Relaxed structures: amorphous SiO2/HfO2 with an oxide layer of 75% Sc and 25% Na

Each slab has the added oxide between SiO2 below and HfO2 above. Learned potentials melted, quenched and relaxed it. DFT then relaxed only its middle, for up to 12 steps.

A slab (Hf24Na2O106Sc6Si24), relaxed in r2SCAN:
162
Lattice="10.5 0 0 0 10.5 0 0 0 29" pbc="T T F"
O 7.549 8.555 5.392
O 10.416 8.448 5.529
O 9.002 6.321 5.573
O 5.518 10.246 5.736
O 6.22 2.295 5.924
Si 8.935 7.883 5.933
O 3.552 1.296 6.034
O 8.865 1.651 6.117
O 2.268 9.375 6.145
O 2.024 6.709 6.186
O 0.997 1.225 6.262
O 0.493 4.634 6.332
Si 5.123 1.172 6.414
O 8.237 4.099 6.383
Si 1.264 8.144 6.433
Si 6.49 9.203 6.471
Si 7.66 2.62 6.636
Si 9.44 5.14 6.602
Si 2.34 0.419 6.668
Si 10.136 1.412 7.087
Si 1.809 5.321 7.052
O 5.609 8.139 7.327
O 3.163 4.462 7.354
O 8.773 8.165 7.542
O 7.305 10.165 7.519
O 9.89 0.076 7.965
O 0.75 8.021 7.982
O 5.156 1.197 8.052
O 10.246 2.674 8.116
O 9.471 5.821 8.079
O 7.465 2.416 8.24
Si 8.641 9.618 8.244
O 2.434 0.303 8.278
O 1.423 5.681 8.605
Si 4.047 4.688 8.746
O 5.323 3.706 8.752
O 4.529 6.225 8.758
Si 0.167 6.698 8.778
Si 5.025 7.752 8.802
Si 6.013 2.256 8.949
O 3.753 8.69 9.219
Si 10.4 2.856 9.73
Si 2.933 10.156 9.674
O 8.417 9.405 9.816
O 6.255 7.796 9.859
O 3.282 3.996 10.011
O 1.376 2.293 10.099
O 10.068 4.299 10.226
Na 7.843 4.532 10.216
O 10.287 7.082 10.272
O 3.567 1.038 10.407
O 6.358 1.824 10.443
O 9.421 1.773 10.482
Si 2.829 2.524 10.736
Si 7.293 8.678 10.732
O 1.751 9.649 10.685
Na 1.375 4.992 11.413
O 6.446 9.829 11.46
O 8.123 7.674 11.703
Si 6.589 0.919 11.777
Si 9.675 7.18 11.772
Si 9.53 1.596 12.086
Si 1.084 9.649 12.19
O 2.782 2.989 12.254
O 0.124 0.437 12.43
O 8.023 1.129 12.501
O 7.557 4.215 12.47
O 9.783 5.771 12.545
O 0.151 8.274 12.47
O 5.392 1.354 12.739
O 9.929 3.007 12.825
Si 9.042 4.387 13.116
O 2.195 9.383 13.306
O 2.137 5.766 13.53
Sc 3.053 4.02 13.957
O 4.867 4.789 14.243
Si 5.154 1.28 14.33
Hf 2.124 7.594 14.282
Sc 6.76 4.108 14.388
O 8.699 4.537 14.681
O 3.777 2.037 14.773
O 5.332 10.324 14.932
O 3.947 7.626 14.991
O 6.243 2.282 15.059
Sc 4.59 5.96 15.958
O 1.409 7.724 16.047
O 3.055 4.349 16.127
Sc 4.826 9.007 16.227
Sc 4.646 2.985 16.365
O 6.04 4.588 16.579
O 5.947 7.364 16.739
O 3.37 9.397 17.649
O 3.482 6.279 17.743
O 3.335 2.387 17.818
O 8.461 9.591 17.843
O 8.454 2.479 17.861
O 0.821 2.582 17.877
O 8.191 6.028 17.946
O 5.95 9.709 17.92
O 5.919 2.375 17.968
Hf 2.037 4.238 18.015
O 0.8 5.915 17.964
Hf 1.897 7.805 17.996
O 0.809 9.599 17.984
Hf 7.329 7.897 18.148
Hf 7.327 4.164 18.164
Sc 1.974 0.781 18.252
Hf 7.353 0.788 18.35
Hf 9.963 2.557 19.4
Hf 9.854 6.014 19.405
Hf 4.547 9.517 19.43
Hf 9.918 9.532 19.416
Hf 4.559 2.444 19.474
O 3.471 4.296 19.496
Hf 4.472 6.119 19.51
O 8.788 4.254 19.649
O 8.775 7.803 19.642
O 3.472 0.703 19.675
O 8.762 0.786 19.744
O 6.01 4.438 19.712
O 6.002 7.666 19.715
O 3.415 7.83 19.738
O 0.753 7.76 19.811
O 0.769 0.837 19.888
O 6.028 0.787 19.933
O 0.8 4.239 19.882
O 4.88 2.539 21.543
O 10.132 2.542 21.533
O 4.881 6.036 21.542
O 10.133 6.034 21.533
O 4.885 9.535 21.541
O 10.136 9.534 21.533
O 2.16 2.53 21.735
O 7.407 2.534 21.738
O 2.16 6.03 21.737
O 7.409 6.033 21.738
O 2.162 9.531 21.732
O 7.41 9.533 21.734
Hf 1.05 0.78 22.017
Hf 6.297 0.783 22.026
Hf 1.046 4.281 22.02
Hf 6.295 4.284 22.028
Hf 1.05 7.779 22.017
Hf 6.298 7.784 22.026
Hf 3.631 2.529 23.127
Hf 8.885 2.534 23.12
Hf 3.632 6.029 23.127
Hf 8.886 6.032 23.122
Hf 3.632 9.53 23.124
Hf 8.886 9.532 23.118
O 2.485 0.778 23.548
O 4.928 0.783 23.498
O 7.74 0.782 23.548
O 10.18 0.785 23.487
O 2.485 4.278 23.55
O 4.925 4.284 23.501
O 10.178 4.286 23.494
O 2.485 7.781 23.548
O 4.928 7.782 23.498
O 7.739 7.785 23.549
O 10.18 7.782 23.489
O 7.738 4.283 23.551

A slab (Hf24Na2O106Sc6Si24), relaxed in r2SCAN:
162
Lattice="10.5 0 0 0 10.5 0 0 0 28" pbc="T T F"
O 5.884 4.93 5.017
O 6.747 2.186 5.103
O 7.482 9.965 5.169
O 4.007 6.961 5.301
O 6.456 7.503 5.315
O 4.28 2.982 5.466
O 2.08 8.963 5.509
O 2.395 1.121 5.585
O 1.597 6.34 5.639
Si 5.82 3.424 5.673
O 1.711 3.65 5.669
Si 5.43 6.338 5.744
Si 7.099 0.85 5.97
Si 2.645 7.499 5.991
O 8.898 7.745 6.028
Si 7.484 8.54 5.981
Si 2.865 2.581 6.106
O 9.919 5.189 6.088
Si 1.023 4.974 6.28
Si 1.762 10.338 6.34
O 0.201 0.15 6.669
O 5.765 0.5 6.869
Si 9.241 6.435 6.918
O 8.332 1.097 6.989
O 6.34 3.605 7.214
O 5.428 6.012 7.36
O 7.07 8.876 7.529
O 7.943 5.783 7.609
O 2.886 7.628 7.596
O 3.097 2.569 7.705
Si 9.657 0.679 7.8
O 2.472 10.2 7.784
O 1.308 4.886 7.882
Si 6.574 5.019 7.996
O 10.321 6.966 8.039
Si 6.027 9.979 8.12
Si 3.154 8.936 8.517
O 10.076 2.051 8.594
O 4.735 9.194 8.647
Si 0.44 5.71 9.039
O 9.489 10.155 9.034
Si 3.173 2.728 9.298
O 6.674 0.189 9.412
O 6.71 4.788 9.562
O 3.83 4.15 9.767
O 10.268 4.376 9.835
Si 0.132 2.74 9.914
O 4.047 1.547 10.013
O 1.729 2.662 10.011
O 2.551 8.747 9.984
O 0.936 6.69 10.239
Si 9.686 10.465 10.624
Si 1.344 8.143 10.86
O 10.128 1.531 10.979
Si 6.708 10.421 11.008
Si 6.933 5.242 11.116
O 0.231 9.302 11.089
Si 4.107 4.499 11.339
O 7.861 6.509 11.438
O 8.279 10.245 11.419
O 5.801 9.186 11.495
Si 4.447 1.554 11.604
O 5.363 5.476 11.567
O 6.052 1.22 11.769
O 7.442 3.932 11.944
O 2.852 5.293 11.97
O 4.237 3.077 12.133
O 1.992 7.807 12.312
O 3.644 0.481 12.497
Si 2.652 6.488 13.025
Hf 4.752 8.976 13.193
Sc 8.151 7.278 13.27
Si 7.878 3.983 13.528
O 9.503 3.928 13.579
O 4.014 7.085 13.676
O 9.512 8.581 13.817
O 6.389 8.075 13.888
Na 10.034 0.471 14.039
O 7.288 5.441 14.107
O 1.646 5.995 14.165
O 1.309 2.515 14.294
O 7.328 2.689 14.348
Hf 2.562 0.988 14.534
O 1.605 9.767 14.585
O 4.733 10.2 14.688
Hf 0.518 4.356 14.768
Sc 5.895 1.416 14.898
Sc 0.47 7.898 14.942
O 4.161 2.278 15.082
O 9.785 6.132 15.068
Sc 5.772 6.555 15.12
O 4.601 7.517 16.441
O 9.776 0.899 16.523
O 9.975 4.016 16.494
O 4.701 4.742 16.503
O 7.136 7.347 16.467
O 7.057 0.965 16.559
O 2.297 1.098 16.594
O 2.002 4.495 16.565
O 1.828 7.558 16.626
Na 3.263 9.394 16.626
O 9.741 8.071 16.702
O 7.485 4.333 16.802
Hf 8.734 6.049 16.809
Sc 3.386 2.892 16.859
Hf 8.626 2.537 17.08
Hf 3.29 6.142 17.139
Sc 8.723 9.739 17.109
O 4.948 2.536 18.049
O 4.943 9.648 18.044
Hf 0.901 0.845 18.146
Hf 6.012 4.443 18.188
Hf 5.94 7.831 18.151
Hf 5.963 0.771 18.31
Hf 0.743 4.28 18.255
O 10.116 6.035 18.257
Hf 0.691 7.975 18.252
O 10.095 2.546 18.497
O 10.105 9.76 18.496
O 2.148 2.701 18.639
O 4.791 6.154 18.594
O 2.049 9.594 18.646
O 7.382 9.563 18.619
O 7.408 2.544 18.701
O 2.09 6.034 18.746
O 7.363 6.116 18.672
O 0.97 0.859 20.33
O 6.221 0.857 20.332
O 0.966 4.347 20.34
O 6.217 4.346 20.334
O 0.968 7.845 20.329
O 6.219 7.847 20.327
O 3.494 0.85 20.52
O 8.745 0.853 20.528
O 3.491 4.346 20.534
O 8.742 4.35 20.537
O 3.49 7.843 20.518
O 8.742 7.851 20.525
Hf 2.375 2.597 20.82
Hf 7.626 2.6 20.822
Hf 2.374 6.094 20.819
Hf 7.626 6.099 20.816
Hf 2.379 9.597 20.807
Hf 7.629 9.601 20.815
Hf 4.96 0.846 21.911
Hf 10.214 0.851 21.914
Hf 4.962 4.344 21.916
Hf 10.21 4.349 21.923
Hf 4.959 7.844 21.906
Hf 10.21 7.85 21.912
O 1.002 2.596 22.293
O 3.811 2.592 22.346
O 6.25 2.598 22.291
O 1.001 6.101 22.291
O 3.812 6.099 22.342
O 6.25 6.098 22.283
O 9.061 6.105 22.345
O 1.002 9.601 22.274
O 3.812 9.594 22.332
O 6.25 9.598 22.279
O 9.063 9.6 22.343
O 9.063 2.599 22.35

A slab (Hf24Na2O106Sc6Si24), relaxed in r2SCAN:
162
Lattice="10.5 0 0 0 10.5 0 0 0 29" pbc="T T F"
O 0.84 8.941 5.455
O 9.098 7.178 5.698
O 3.725 9.862 5.718
O 5.346 7.885 5.774
O 6.382 10.398 5.909
O 1.665 0.791 6.022
O 8.989 4.465 5.96
O 8.192 1.866 6.115
O 2.261 3.598 6.186
O 4.191 5.452 6.151
O 6.791 5.821 6.175
Si 9.937 8.491 6.234
Si 2.143 9.735 6.159
Si 5.168 9.394 6.342
O 8.937 9.77 6.324
Si 8.383 5.905 6.444
Si 7.77 0.373 6.623
Si 5.375 6.476 6.573
Si 1.586 2.216 6.784
Si 9.028 3.075 6.812
O 0.037 2.566 6.99
Si 2.922 4.879 6.978
O 1.899 6.135 7.217
O 2.336 8.826 7.52
O 10.449 7.977 7.689
Si 1.474 7.513 7.997
O 5.347 9.317 7.971
O 8.534 5.994 8.069
O 7.542 0.557 8.218
O 2.355 1.893 8.171
O 5.153 6.781 8.17
O 8.458 3.424 8.31
O 3.437 4.273 8.409
Si 5.214 8.133 9.085
Si 2.932 2.97 9.224
Si 8.52 4.809 9.18
O 1.385 7.163 9.581
Si 8.037 0.977 9.69
O 9.666 1.028 9.685
O 6.855 4.698 9.661
O 4.558 2.764 9.826
O 3.875 8.014 9.992
O 7.179 2.242 10.17
O 6.419 8.105 10.167
Si 6.05 3.398 10.26
O 1.947 3.538 10.373
O 1.852 0.864 10.505
O 9.263 5.067 10.591
Si 0.361 0.457 10.677
O 0.238 9.302 10.675
Si 0.891 7.885 10.942
O 7.59 10.443 10.864
O 3.404 5.521 11.211
Si 3.624 7.106 11.329
Si 2.575 4.205 11.712
O 10.311 7.047 11.817
Si 6.442 7.79 11.775
O 5.92 3.665 11.887
O 2.251 7.835 11.916
Si 9.091 5.974 11.969
O 7.682 6.793 12.045
O 10.31 0.91 12.17
O 4.982 7.205 12.196
Si 6.803 0.178 12.261
Na 3.015 0.525 12.29
O 5.429 1.081 12.297
O 3.465 3.007 12.414
O 6.48 9.139 12.675
Si 5.036 2.651 12.784
O 1.462 4.664 12.754
O 7.832 0.838 13.339
O 9.291 5.226 13.409
Si 9.466 0.696 13.501
Na 0.988 7.027 13.853
Sc 0.502 3.713 14.152
O 9.762 9.84 14.294
O 9.802 2.04 14.384
O 5.125 2.712 14.367
O 2.992 0.443 14.592
Sc 8.565 5.691 15.397
O 7.588 7.419 15.373
O 1.968 3.397 15.453
O 2.146 7.975 15.481
Sc 3.737 2.051 15.588
O 5.032 8.065 15.635
Hf 3.539 9.356 15.624
Sc 9.086 8.719 15.731
Sc 8.662 2.661 15.931
O 7.307 4.056 15.897
O 10.036 4.228 15.93
O 10.127 7.013 15.878
O 4.9 0.319 16.403
Hf 6.281 7.519 16.972
Sc 1.157 7.542 17.096
O 10.2 1.972 17.348
O 4.84 2.803 17.29
Hf 1.105 3.777 17.297
O 7.704 9.279 17.321
O 10.356 9.377 17.319
O 7.53 1.969 17.523
O 1.986 5.615 17.52
O 7.73 5.889 17.504
O 2.53 9.535 17.47
O 2.318 2.045 17.558
O 5.092 5.923 17.682
Hf 6.243 0.288 17.83
Hf 6.272 4.187 17.765
Hf 1.001 0.456 17.962
O 5.375 8.835 18.303
O 10.017 4.08 18.748
O 10.167 7.356 18.863
Hf 3.752 2.391 19.04
Hf 3.468 5.612 18.969
Hf 8.972 9.114 19.038
Hf 8.913 2.174 19.052
Hf 8.935 5.814 19.092
Hf 3.675 9.372 19.145
O 4.846 0.666 19.214
O 10.103 0.437 19.393
O 2.285 3.918 19.428
O 7.548 3.919 19.431
O 4.837 4.076 19.402
O 2.768 7.509 19.423
O 7.602 0.402 19.529
O 2.298 0.452 19.579
O 7.682 7.537 19.569
O 3.513 2.225 21.18
O 8.762 2.236 21.172
O 3.515 5.731 21.179
O 8.765 5.722 21.172
O 3.511 9.227 21.18
O 8.759 9.223 21.171
O 0.988 2.229 21.366
O 6.235 2.229 21.367
O 0.99 5.73 21.371
O 6.238 5.728 21.365
O 0.985 9.229 21.366
O 6.234 9.229 21.367
Hf 2.105 0.478 21.662
Hf 7.351 0.479 21.655
Hf 2.107 3.978 21.663
Hf 7.358 3.978 21.657
Hf 2.107 7.479 21.664
Hf 7.354 7.478 21.654
Hf 4.773 2.226 22.762
Hf 10.02 2.228 22.756
Hf 4.775 5.726 22.76
Hf 10.019 5.726 22.758
Hf 4.769 9.226 22.763
Hf 10.018 9.226 22.755
O 3.478 0.477 23.134
O 8.728 0.479 23.12
O 3.484 3.98 23.132
O 8.731 3.98 23.133
O 3.481 7.48 23.136
O 8.729 7.475 23.124
O 0.668 0.478 23.184
O 5.921 0.478 23.187
O 0.672 3.976 23.186
O 5.926 3.977 23.185
O 0.67 7.479 23.188
O 5.924 7.477 23.183

A slab (Hf24Na2O106Sc6Si24), relaxed in r2SCAN:
162
Lattice="10.5 0 0 0 10.5 0 0 0 29" pbc="T T F"
O 9.739 0.756 5.37
O 1.187 9.284 5.499
O 9.006 8.667 5.697
O 8.738 3.546 5.796
O 8.251 6.157 5.781
Si 10.173 9.781 5.956
O 3.973 8.956 6.099
O 6.047 0.08 6.215
O 2.245 6.961 6.156
Si 9.345 2.083 6.28
O 5.645 2.652 6.306
O 3.972 4.904 6.305
O 6.487 8.022 6.368
Si 2.411 8.58 6.371
Si 8.047 7.609 6.495
Si 8.325 4.835 6.718
O 3.032 2.526 6.824
Si 5.438 9.182 6.774
O 0.265 2.458 6.946
Si 4.377 3.445 6.938
Si 6.451 1.424 7.018
O 8.058 1.578 7.141
Si 2.793 5.747 7.085
Si 1.647 2.975 7.579
O 1.712 4.614 7.556
O 6.914 4.845 7.565
O 10.213 9.863 7.577
O 9.506 5.06 7.831
O 2.159 9.079 7.907
O 8.411 7.379 8.103
O 3.34 6.514 8.397
O 5.422 9.258 8.417
O 4.755 3.789 8.498
O 0.404 7.352 8.5
Si 0.667 8.96 8.521
O 5.941 1.275 8.551
Si 9.608 6.411 8.729
Si 6.05 4.673 8.946
O 1.731 2.239 9.008
Si 5.29 0.014 9.417
O 5.595 6.094 9.607
O 9.666 2.966 9.751
Si 4.013 6.482 9.845
O 7.04 3.73 9.864
O 3.728 0.029 9.954
O 1.151 9.451 10.011
Si 0.701 2.664 10.259
O 9.33 6.533 10.335
O 3.547 7.92 10.505
Si 8.263 2.902 10.616
Si 2.773 9.37 10.58
O 8.061 1.255 10.762
O 3.503 5.28 10.756
O 6.108 10.114 10.753
O 1.205 4.073 10.901
O 8.641 9.177 11.174
O 0.739 1.448 11.271
Si 7.533 10.399 11.442
Si 9.144 7.574 11.627
Si 2.426 4.648 11.785
Sc 0.265 10.236 11.923
O 8.409 3.478 12.072
O 0.106 8.062 12.178
O 2.344 9.521 12.155
O 3.098 3.455 12.608
O 2.04 5.873 12.749
O 8.227 6.859 12.7
O 7.308 10.495 13.06
Hf 1.864 7.703 13.3
Sc 8.4 4.896 13.398
O 9.869 0.269 13.555
O 4.93 2.051 13.861
Si 3.547 2.859 14.038
Na 4.273 10.343 14.104
Si 8.424 0.317 14.226
O 10.019 4.767 14.389
O 3.342 8.203 14.495
O 6.962 4.513 14.692
O 2.291 2.165 14.782
O 0.75 7.561 14.927
O 4.089 4.086 15.03
O 7.961 1.604 15.139
Sc 6.192 2.877 15.252
Na 6.594 6.71 15.383
O 8.464 9.735 15.461
Sc 0.122 5.661 15.878
O 1.407 9.93 15.982
O 2.143 5.716 16.104
O 4.172 0.98 16.197
Si 3.577 5.039 16.235
Hf 10.182 8.769 16.184
Sc 2.728 7.911 16.337
O 4.554 6.329 16.405
Hf 2.122 1.191 16.533
O 9.021 6.977 16.489
Hf 8.197 0.849 17.155
O 6.473 2.043 17.255
O 0.646 2.206 17.529
O 3.763 9.254 17.542
O 3.785 4.173 17.614
O 10.037 4.791 17.673
O 0.817 7.957 17.74
O 9.704 10.037 17.722
O 6.849 4.643 17.832
O 6.832 10.049 17.827
Hf 4.962 0.597 17.929
Hf 8.402 5.934 18.186
Sc 5.096 5.838 18.349
O 6.596 7.16 18.349
O 3.048 1.411 18.456
O 8.628 2.107 18.715
Hf 10.384 3.334 18.969
O 3.494 6.829 18.985
Hf 6.899 3.177 19.217
Hf 10.336 8.871 19.307
Hf 3.499 3.145 19.387
O 8.877 7.449 19.396
Hf 3.351 8.656 19.397
Hf 7.077 8.75 19.408
O 5.281 1.945 19.488
O 1.664 3.973 19.766
O 8.591 4.495 19.81
O 5.16 9.575 19.808
O 5.147 4.461 19.879
O 1.634 9.606 19.88
O 8.641 9.898 19.947
O 3.417 3.235 21.51
O 6.905 3.233 21.513
O 10.392 3.235 21.508
O 3.426 8.487 21.503
O 6.917 8.484 21.508
O 10.407 8.485 21.506
O 3.412 0.514 21.697
O 6.91 0.514 21.705
O 10.408 0.513 21.699
O 3.414 5.762 21.706
O 6.91 5.763 21.712
O 10.409 5.761 21.706
Hf 5.162 4.649 21.999
Hf 8.656 4.648 21.996
Hf 1.659 4.654 21.99
Hf 1.661 9.904 21.983
Hf 5.163 9.9 21.987
Hf 8.658 9.899 21.989
Hf 3.409 1.985 23.091
Hf 6.907 1.986 23.098
Hf 10.404 1.986 23.09
Hf 3.417 7.24 23.091
Hf 6.915 7.24 23.098
Hf 10.413 7.238 23.092
O 1.657 0.845 23.509
O 5.154 0.84 23.514
O 8.659 0.84 23.516
O 1.651 3.284 23.457
O 5.156 3.282 23.476
O 8.65 3.283 23.474
O 1.663 6.098 23.515
O 5.162 6.094 23.523
O 8.666 6.092 23.52
O 1.668 8.538 23.455
O 5.167 8.536 23.466
O 8.663 8.535 23.468

A slab (Hf24Na2O106Sc6Si24), relaxed in r2SCAN:
162
Lattice="10.5 0 0 0 10.5 0 0 0 28" pbc="T T F"
O 8.508 2.124 5.084
O 2.84 7.321 5.134
O 8 7.351 5.094
O 0.157 7.94 5.051
O 0.565 1.267 5.238
O 2.162 9.77 5.248
O 5.884 2.443 5.323
O 5.411 6.386 5.299
O 9.048 9.944 5.449
O 3.276 1.653 5.454
O 7.429 4.682 5.452
Si 1.643 8.293 5.631
Si 9.534 1 5.716
Si 9.2 8.319 5.7
Si 7.337 3.072 5.757
Si 6.974 6.236 5.77
Si 1.981 0.748 5.863
Si 3.934 6.487 5.993
O 3.195 5.057 6.218
Si 4.66 1.943 6.273
O 4.979 0.571 7.089
O 1.437 8.235 7.228
O 9.583 1.3 7.32
O 9.196 7.953 7.303
O 7.467 2.858 7.365
O 4.41 3.12 7.362
O 7.012 6.582 7.371
O 4.149 7.168 7.435
O 1.915 0.639 7.509
Si 3.121 4.091 7.506
Na 10.114 4.169 7.543
O 1.792 3.168 7.638
O 7.395 0.229 7.935
Si 8.22 1.629 8.123
Si 5.835 0.018 8.342
Si 8.152 7.243 8.332
Si 1.863 1.843 8.6
O 5.364 9.028 8.694
O 0.921 6.298 8.84
Si 1.41 7.874 8.78
O 3.356 4.778 8.943
O 8.916 5.899 8.869
Si 4.346 7.791 8.895
O 2.871 8.258 9.343
O 5.763 0.958 9.622
O 0.583 1.766 9.569
O 3.116 1.932 9.603
O 8.591 2.188 9.582
O 7.659 8.096 9.601
O 0.348 8.713 9.651
Si 10.228 5.771 9.844
O 4.837 6.65 9.93
O 10.348 4.175 10.023
Si 9.961 2.609 10.408
Si 3.758 5.458 10.374
O 3.828 10.314 10.95
O 2.467 6.126 11.022
Si 5.401 0.329 11.081
Si 3.376 1.412 11.137
O 10.052 6.707 11.132
Si 10.418 8.341 11.196
Si 7.599 8.565 11.206
O 4.407 4.474 11.508
O 9.076 9.189 11.489
O 6.562 9.815 11.459
O 4.898 1.697 11.847
O 9.818 2.426 11.962
O 2.267 1.887 12.149
O 7.28 7.424 12.242
O 1.064 8.538 12.246
Sc 2.59 7.341 12.557
O 4.42 8.213 12.829
Si 4.444 4.633 13.158
O 3.2 5.644 13.597
O 5.815 5.253 13.678
Sc 10.15 2.077 13.903
Sc 2.784 1.731 14.024
Sc 6.474 7.048 13.983
O 3.987 3.364 14.12
O 0.931 0.563 14.18
Si 4.018 8.893 14.225
O 3.78 10.479 14.429
O 2.481 8.343 14.522
O 1.255 3.039 14.938
O 8.644 2.373 15.052
Sc 2.475 4.639 15.208
O 5.06 8.162 15.25
Na 9.664 5.538 15.306
O 7.844 6.992 15.446
Hf 1.652 9.898 15.535
O 1.384 6.074 15.837
O 2.526 0.977 16.564
O 0.272 9.104 16.754
O 10.112 1.12 16.927
O 6.508 1.181 16.922
Hf 8.287 2.296 16.984
O 3.025 3.606 16.982
O 6.602 3.658 16.985
O 10.003 3.773 17.073
O 2.959 8.942 17.058
Sc 4.958 2.43 17.223
O 6.588 8.972 17.2
Hf 1.13 2.386 17.254
Hf 4.792 7.89 17.269
O 9.916 6.689 17.365
Hf 1.37 7.339 17.394
Hf 7.986 7.431 17.389
O 3.417 6.418 17.615
O 6.113 6.432 17.647
Hf 10.089 10.194 18.512
Hf 6.554 10.411 18.543
O 8.342 0.851 18.635
O 4.639 0.961 18.6
Hf 6.657 4.749 18.636
Hf 9.961 5.041 18.639
Hf 2.951 10.294 18.627
Hf 2.926 4.79 18.652
O 1.288 0.929 18.82
O 1.279 6.014 18.918
O 8.194 6.036 18.904
O 8.49 8.828 18.944
O 1.294 3.528 19.014
O 8.302 3.53 19.036
O 4.787 3.796 18.999
O 4.724 8.887 19.05
O 1.305 8.83 19.091
O 3.049 4.74 20.717
O 6.546 4.746 20.715
O 10.047 4.74 20.712
O 3.05 9.988 20.716
O 6.547 9.995 20.712
O 10.044 9.991 20.713
O 3.047 2.211 20.909
O 6.546 2.218 20.907
O 10.048 2.214 20.909
O 3.046 7.461 20.91
O 6.547 7.468 20.913
O 10.047 7.463 20.903
Hf 1.298 3.328 21.198
Hf 4.796 3.331 21.198
Hf 8.297 3.332 21.195
Hf 1.297 8.577 21.195
Hf 4.795 8.58 21.2
Hf 8.297 8.582 21.196
Hf 3.046 0.741 22.3
Hf 6.546 0.745 22.297
Hf 10.045 0.743 22.298
Hf 3.046 5.991 22.302
Hf 6.546 5.995 22.301
Hf 10.046 5.994 22.296
O 1.296 1.889 22.727
O 4.796 1.891 22.724
O 8.295 1.892 22.722
O 1.296 4.698 22.669
O 4.798 4.699 22.673
O 8.297 4.7 22.669
O 1.294 7.14 22.724
O 4.794 7.141 22.728
O 8.3 7.142 22.723
O 1.295 9.947 22.667
O 4.798 9.949 22.673
O 8.297 9.95 22.671

A slab (Hf24Na2O106Sc6Si24), relaxed in r2SCAN:
162
Lattice="10.5 0 0 0 10.5 0 0 0 29" pbc="T T F"
O 2.934 7.616 5.284
O 2.021 5.082 5.437
O 2.283 10.496 5.652
O 10.009 3.853 5.802
O 4.697 5.555 5.842
Si 3.159 6.142 5.967
O 1.854 2.555 6.057
O 7.084 4.106 6.058
Si 1.091 3.98 6.235
Si 2.674 8.983 6.165
O 6.705 0.15 6.416
Si 2.622 1.268 6.635
O 4.266 1.364 6.623
Si 8.585 3.684 6.649
O 9.384 10.019 6.612
Si 6.032 5.204 6.732
O 4.204 9.258 6.743
Si 5.177 0.056 7.022
O 8.49 2.088 6.992
O 6.965 6.523 6.985
O 1.292 8.655 6.997
Si 8.154 0.487 7.143
O 9.471 7.399 7.215
Si 10.236 8.835 7.408
O 2.877 6.383 7.555
O 1.141 4.42 7.802
O 8.774 4.814 7.829
Si 8.352 6.4 7.848
O 2.164 1.002 8.195
O 5.543 4.683 8.205
Si 2.068 5.465 8.618
O 5.476 10.496 8.585
O 8.065 0.122 8.721
O 10.206 9.215 8.989
O 8.044 6.661 9.381
O 3.339 5.03 9.579
Si 4.945 5.309 9.581
O 1.093 6.265 9.605
Si 2.475 1.35 9.73
O 4.017 1.781 9.838
O 5.487 6.862 9.784
Si 8.887 9.771 9.812
Si 5.356 0.883 9.964
O 6.558 1.982 10.027
O 1.647 2.638 10.2
Si 6.979 7.324 10.399
O 7.689 8.835 10.472
O 2.127 0.123 10.707
O 8.14 4.087 10.66
O 5.556 4.4 10.792
O 9.569 0.147 10.972
Si 6.749 3.29 10.968
Si 0.819 6.728 11.135
O 1.058 8.311 11.151
O 0.126 4.271 11.348
O 5.162 0.087 11.387
O 9.716 6.489 11.423
Si 9.181 4.939 11.598
Si 1.194 3.139 11.656
Si 1.835 9.508 11.846
O 6.969 6.774 11.89
O 1.865 6.2 12.251
Si 10.068 0.65 12.43
O 0.443 1.99 12.449
O 6.588 2.811 12.496
O 3.272 9.074 12.479
O 2.387 3.684 12.608
Si 4.428 10.21 12.829
O 0.734 10.076 12.958
O 8.571 4.739 13.066
Na 8.441 8.139 13.129
O 8.759 0.936 13.261
Si 2.608 5.197 13.284
Sc 6.178 5.62 13.345
Na 4.44 2.859 13.437
O 4.204 5.371 13.354
O 3.545 0.804 13.657
O 5.63 9.753 13.844
Hf 7.705 2.447 14.189
O 9.989 6.894 14.342
O 6.855 4.256 14.723
O 1.887 5.193 14.744
O 7.122 6.831 14.672
Hf 8.78 5.495 14.998
O 9.333 3.321 15.182
Sc 2.344 0.291 15.34
O 5.874 2.078 15.341
Hf 5.995 0.047 15.637
O 7.99 0.896 15.662
Sc 0.774 7.277 15.803
O 2.122 8.924 15.821
O 0.894 1.7 15.868
Sc 0.98 3.835 16.014
O 4.929 5.39 16.33
O 4.16 10.431 16.429
Sc 6.396 6.999 16.547
Sc 6.178 3.778 16.615
O 10.217 5.43 16.563
Hf 9.419 1.766 16.731
O 6.924 9.112 16.709
O 7.601 5.378 16.809
O 9.828 8.139 16.793
O 2.322 4.088 17.513
O 7.887 2.975 17.586
O 2.118 7.067 17.687
Hf 3.275 9.095 17.791
O 10.401 3.262 17.86
Hf 3.717 5.495 17.901
O 4.77 7.394 17.935
Hf 8.639 8.954 18.012
O 9.489 0.346 18.13
Hf 8.88 4.687 18.184
O 1.889 10.387 18.189
O 7.521 7.244 18.4
O 5.146 4.151 18.667
O 4.996 9.832 19.037
Hf 1.251 3.659 19.351
O 10.379 8.736 19.408
O 10.362 5.458 19.544
Hf 1.114 7.167 19.456
Hf 5.985 7.873 19.532
Hf 0.525 0.27 19.583
O 2.392 2.061 19.719
O 2.545 5.372 19.723
O 2.87 8.417 19.822
O 7.453 9.474 19.853
O 7.779 4.712 19.95
O 10.178 2.062 20.184
Hf 5.903 4.149 20.529
Hf 5.939 0.193 20.632
O 5.052 6.105 20.62
O 6.617 2.183 20.747
O 7.388 7.208 21.103
O 1.837 0.009 21.307
O 5.364 8.7 21.309
O 1.472 3.864 21.433
O 1.691 7.124 21.447
O 9.848 10.484 21.431
Hf 3.049 1.872 21.569
Hf 8.654 1.729 21.721
O 4.097 3.691 21.722
Hf 2.991 5.485 21.747
Hf 8.688 5.552 21.687
O 9.734 7.342 21.685
Hf 3.28 8.909 21.756
O 9.343 3.648 21.926
O 4.276 0.333 21.994
O 7.347 0.145 22.09
Hf 8.35 8.852 22.092
O 6.778 5.065 22.466
Hf 5.905 6.929 22.546
O 3.91 7.075 22.807
Hf 0.656 0.082 23.02
Hf 0.48 3.697 23.127
Hf 0.594 7.235 23.146
O 1.868 1.914 23.232
O 9.864 1.732 23.414
O 1.949 8.96 23.386
O 1.86 5.339 23.455
O 9.884 5.523 23.467
O 7.18 8.055 23.497
O 9.922 8.992 23.571
